Relaxed structures from a DFT study of CH3C(CH2)CH3 adsorbed on Ir(111)

They can include metastable forms and reference structures, such as a clean host or a free molecule. Learned potentials proposed many of the starting structures, and made any amorphous part.

A slab (C4H8Ir96), relaxed in rev-vdW-DF2 with the first 64 atoms held:
108
Lattice="10.9144 0 0 -5.4572 9.4522 0 0 0 27.5" pbc="T T F"
Ir 1.364 0.788 6
Ir 4.093 0.788 6
Ir 6.822 0.788 6
Ir 9.55 0.788 6
Ir 0 3.151 6
Ir 2.729 3.151 6
Ir 5.457 3.151 6
Ir 8.186 3.151 6
Ir -1.364 5.514 6
Ir 1.364 5.514 6
Ir 4.093 5.514 6
Ir 6.822 5.514 6
Ir -2.729 7.877 6
Ir 0 7.877 6
Ir 2.729 7.877 6
Ir 5.457 7.877 6
Ir 0 0 8.228
Ir 2.729 0 8.228
Ir 5.457 0 8.228
Ir 8.186 0 8.228
Ir -1.364 2.363 8.228
Ir 1.364 2.363 8.228
Ir 4.093 2.363 8.228
Ir 6.822 2.363 8.228
Ir -2.729 4.726 8.228
Ir 0 4.726 8.228
Ir 2.729 4.726 8.228
Ir 5.457 4.726 8.228
Ir -4.093 7.089 8.228
Ir -1.364 7.089 8.228
Ir 1.364 7.089 8.228
Ir 4.093 7.089 8.228
Ir 0 1.575 10.456
Ir 2.729 1.575 10.456
Ir 5.457 1.575 10.456
Ir 8.186 1.575 10.456
Ir -1.364 3.938 10.456
Ir 1.364 3.938 10.456
Ir 4.093 3.938 10.456
Ir 6.822 3.938 10.456
Ir -2.729 6.301 10.456
Ir 0 6.301 10.456
Ir 2.729 6.301 10.456
Ir 5.457 6.301 10.456
Ir -4.093 8.665 10.456
Ir -1.364 8.665 10.456
Ir 1.364 8.665 10.456
Ir 4.093 8.665 10.456
Ir 1.364 0.788 12.684
Ir 4.093 0.788 12.684
Ir 6.822 0.788 12.684
Ir 9.55 0.788 12.684
Ir 0 3.151 12.684
Ir 2.729 3.151 12.684
Ir 5.457 3.151 12.684
Ir 8.186 3.151 12.684
Ir -1.364 5.514 12.684
Ir 1.364 5.514 12.684
Ir 4.093 5.514 12.684
Ir 6.822 5.514 12.684
Ir -2.729 7.877 12.684
Ir 0 7.877 12.684
Ir 2.729 7.877 12.684
Ir 5.457 7.877 12.684
Ir 2.728 0.004 14.921
Ir 5.457 0.001 14.896
Ir 8.195 0 14.901
Ir 1.381 2.348 14.905
Ir 4.082 2.348 14.918
Ir -1.355 2.359 14.902
Ir 6.818 2.363 14.898
Ir -2.73 4.73 14.897
Ir 0.006 4.719 14.901
Ir 2.735 4.716 14.898
Ir 5.46 4.724 14.904
Ir -4.085 7.101 14.917
Ir -1.365 7.091 14.899
Ir 1.37 7.085 14.898
Ir 4.105 7.088 14.898
Ir -5.434 9.445 14.911
Ir -0.021 1.589 17.061
Ir 5.479 1.574 17.073
Ir 8.19 1.573 17.081
Ir -1.36 3.938 17.08
Ir 1.379 3.94 17.075
Ir 4.1 3.939 17.087
Ir 6.83 3.935 17.08
Ir -2.712 6.287 17.077
Ir 0.016 6.287 17.082
Ir 2.743 6.295 17.08
Ir 5.46 6.291 17.086
Ir -1.317 8.633 17.066
Ir 1.384 8.658 17.078
Ir 4.093 8.653 17.079
Ir 2.736 1.556 17.232
Ir -4.085 8.673 17.187
C -3.818 9.206 19.241
C 2.475 1.01 19.34
H -1.12 9.319 19.548
H -4.832 9.333 19.648
H 0.746 2.317 19.666
H -3.334 8.327 19.692
H 4.509 1.607 19.909
C 3.829 0.745 19.99
H 2.317 3.087 20.02
C 1.756 2.142 20.07
H 3.677 0.526 21.065
H 1.648 1.865 21.137

A slab (C4H8Ir96), relaxed in rev-vdW-DF2 with the first 64 atoms held:
108
Lattice="10.9144 0 0 -5.4572 9.4522 0 0 0 27.5" pbc="T T F"
Ir 1.364 0.788 6
Ir 4.093 0.788 6
Ir 6.822 0.788 6
Ir 9.55 0.788 6
Ir 0 3.151 6
Ir 2.729 3.151 6
Ir 5.457 3.151 6
Ir 8.186 3.151 6
Ir -1.364 5.514 6
Ir 1.364 5.514 6
Ir 4.093 5.514 6
Ir 6.822 5.514 6
Ir -2.729 7.877 6
Ir 0 7.877 6
Ir 2.729 7.877 6
Ir 5.457 7.877 6
Ir 0 0 8.228
Ir 2.729 0 8.228
Ir 5.457 0 8.228
Ir 8.186 0 8.228
Ir -1.364 2.363 8.228
Ir 1.364 2.363 8.228
Ir 4.093 2.363 8.228
Ir 6.822 2.363 8.228
Ir -2.729 4.726 8.228
Ir 0 4.726 8.228
Ir 2.729 4.726 8.228
Ir 5.457 4.726 8.228
Ir -4.093 7.089 8.228
Ir -1.364 7.089 8.228
Ir 1.364 7.089 8.228
Ir 4.093 7.089 8.228
Ir 0 1.575 10.456
Ir 2.729 1.575 10.456
Ir 5.457 1.575 10.456
Ir 8.186 1.575 10.456
Ir -1.364 3.938 10.456
Ir 1.364 3.938 10.456
Ir 4.093 3.938 10.456
Ir 6.822 3.938 10.456
Ir -2.729 6.301 10.456
Ir 0 6.301 10.456
Ir 2.729 6.301 10.456
Ir 5.457 6.301 10.456
Ir -4.093 8.665 10.456
Ir -1.364 8.665 10.456
Ir 1.364 8.665 10.456
Ir 4.093 8.665 10.456
Ir 1.364 0.788 12.684
Ir 4.093 0.788 12.684
Ir 6.822 0.788 12.684
Ir 9.55 0.788 12.684
Ir 0 3.151 12.684
Ir 2.729 3.151 12.684
Ir 5.457 3.151 12.684
Ir 8.186 3.151 12.684
Ir -1.364 5.514 12.684
Ir 1.364 5.514 12.684
Ir 4.093 5.514 12.684
Ir 6.822 5.514 12.684
Ir -2.729 7.877 12.684
Ir 0 7.877 12.684
Ir 2.729 7.877 12.684
Ir 5.457 7.877 12.684
Ir -1.361 2.361 14.898
Ir 1.369 2.36 14.896
Ir 4.099 2.365 14.899
Ir 6.823 2.37 14.906
Ir 0.003 4.724 14.898
Ir 2.74 4.727 14.894
Ir 5.461 4.741 14.918
Ir 8.182 4.728 14.892
Ir -1.37 7.084 14.906
Ir 1.374 7.088 14.902
Ir 4.121 7.073 14.932
Ir 6.811 7.079 14.918
Ir -5.453 9.442 14.894
Ir -2.727 9.446 14.899
Ir 2.735 9.444 14.902
Ir 0.003 9.45 14.894
Ir 0.012 1.575 17.078
Ir 2.74 1.569 17.089
Ir 5.469 1.562 17.081
Ir 8.201 1.568 17.082
Ir -1.35 3.93 17.081
Ir 1.371 3.928 17.078
Ir 4.086 3.92 17.072
Ir 6.839 3.902 17.068
Ir -2.689 6.304 17.068
Ir 0.014 6.293 17.082
Ir 2.72 6.292 17.072
Ir -4.08 8.68 17.072
Ir -1.347 8.661 17.081
Ir 1.369 8.662 17.083
Ir 4.096 8.677 17.072
Ir 5.466 6.296 17.379
C 6.334 5.795 19.331
H 6.363 4.716 19.531
H -3.631 6.308 19.531
C 5.111 6.503 19.554
H 3.914 4.686 19.738
H -4.824 8.445 19.741
H 2.965 6.199 19.774
H 4.306 8.515 19.773
C 3.92 5.733 20.079
C 5.184 7.918 20.079
H 3.952 5.741 21.184
H 5.19 7.886 21.185

A slab (C4H8Ir96), relaxed in rev-vdW-DF2 with the first 64 atoms held:
108
Lattice="10.9144 0 0 -5.4572 9.4522 0 0 0 27.5" pbc="T T F"
Ir 1.364 0.788 6
Ir 4.093 0.788 6
Ir 6.822 0.788 6
Ir 9.55 0.788 6
Ir 0 3.151 6
Ir 2.729 3.151 6
Ir 5.457 3.151 6
Ir 8.186 3.151 6
Ir -1.364 5.514 6
Ir 1.364 5.514 6
Ir 4.093 5.514 6
Ir 6.822 5.514 6
Ir -2.729 7.877 6
Ir 0 7.877 6
Ir 2.729 7.877 6
Ir 5.457 7.877 6
Ir 0 0 8.228
Ir 2.729 0 8.228
Ir 5.457 0 8.228
Ir 8.186 0 8.228
Ir -1.364 2.363 8.228
Ir 1.364 2.363 8.228
Ir 4.093 2.363 8.228
Ir 6.822 2.363 8.228
Ir -2.729 4.726 8.228
Ir 0 4.726 8.228
Ir 2.729 4.726 8.228
Ir 5.457 4.726 8.228
Ir -4.093 7.089 8.228
Ir -1.364 7.089 8.228
Ir 1.364 7.089 8.228
Ir 4.093 7.089 8.228
Ir 0 1.575 10.456
Ir 2.729 1.575 10.456
Ir 5.457 1.575 10.456
Ir 8.186 1.575 10.456
Ir -1.364 3.938 10.456
Ir 1.364 3.938 10.456
Ir 4.093 3.938 10.456
Ir 6.822 3.938 10.456
Ir -2.729 6.301 10.456
Ir 0 6.301 10.456
Ir 2.729 6.301 10.456
Ir 5.457 6.301 10.456
Ir -4.093 8.665 10.456
Ir -1.364 8.665 10.456
Ir 1.364 8.665 10.456
Ir 4.093 8.665 10.456
Ir 1.364 0.788 12.684
Ir 4.093 0.788 12.684
Ir 6.822 0.788 12.684
Ir 9.55 0.788 12.684
Ir 0 3.151 12.684
Ir 2.729 3.151 12.684
Ir 5.457 3.151 12.684
Ir 8.186 3.151 12.684
Ir -1.364 5.514 12.684
Ir 1.364 5.514 12.684
Ir 4.093 5.514 12.684
Ir 6.822 5.514 12.684
Ir -2.729 7.877 12.684
Ir 0 7.877 12.684
Ir 2.729 7.877 12.684
Ir 5.457 7.877 12.684
Ir -1.358 2.351 14.893
Ir 1.364 2.353 14.904
Ir 4.097 2.362 14.895
Ir 6.83 2.355 14.907
Ir -2.724 4.723 14.897
Ir 0.004 4.722 14.896
Ir 2.737 4.732 14.899
Ir 5.458 4.732 14.902
Ir -1.36 7.087 14.896
Ir 1.376 7.09 14.895
Ir 4.098 7.12 14.937
Ir 6.818 7.091 14.894
Ir -2.728 9.449 14.901
Ir 2.743 9.442 14.914
Ir 5.449 9.438 14.918
Ir 0.006 9.451 14.901
Ir 0.03 1.586 17.065
Ir 2.746 1.571 17.081
Ir 5.461 1.572 17.083
Ir 8.176 1.586 17.067
Ir -1.352 3.936 17.079
Ir 1.377 3.932 17.086
Ir 4.105 3.927 17.08
Ir 6.836 3.932 17.082
Ir -2.713 6.291 17.081
Ir 0.008 6.289 17.077
Ir 2.727 6.282 17.071
Ir 5.483 6.277 17.074
Ir -4.057 8.65 17.074
Ir -1.351 8.656 17.083
Ir 1.355 8.65 17.074
Ir 4.106 8.653 17.385
C 9.555 0.187 19.347
H 10.469 0.762 19.544
H 8.631 0.74 19.552
C 4.117 8.226 19.562
H -4.625 8.126 19.744
H 2.796 6.505 19.771
H 5.476 6.536 19.779
H 1.948 8.078 19.759
C 2.864 7.562 20.087
C 5.388 7.594 20.084
H 2.893 7.572 21.193
H 5.367 7.616 21.19
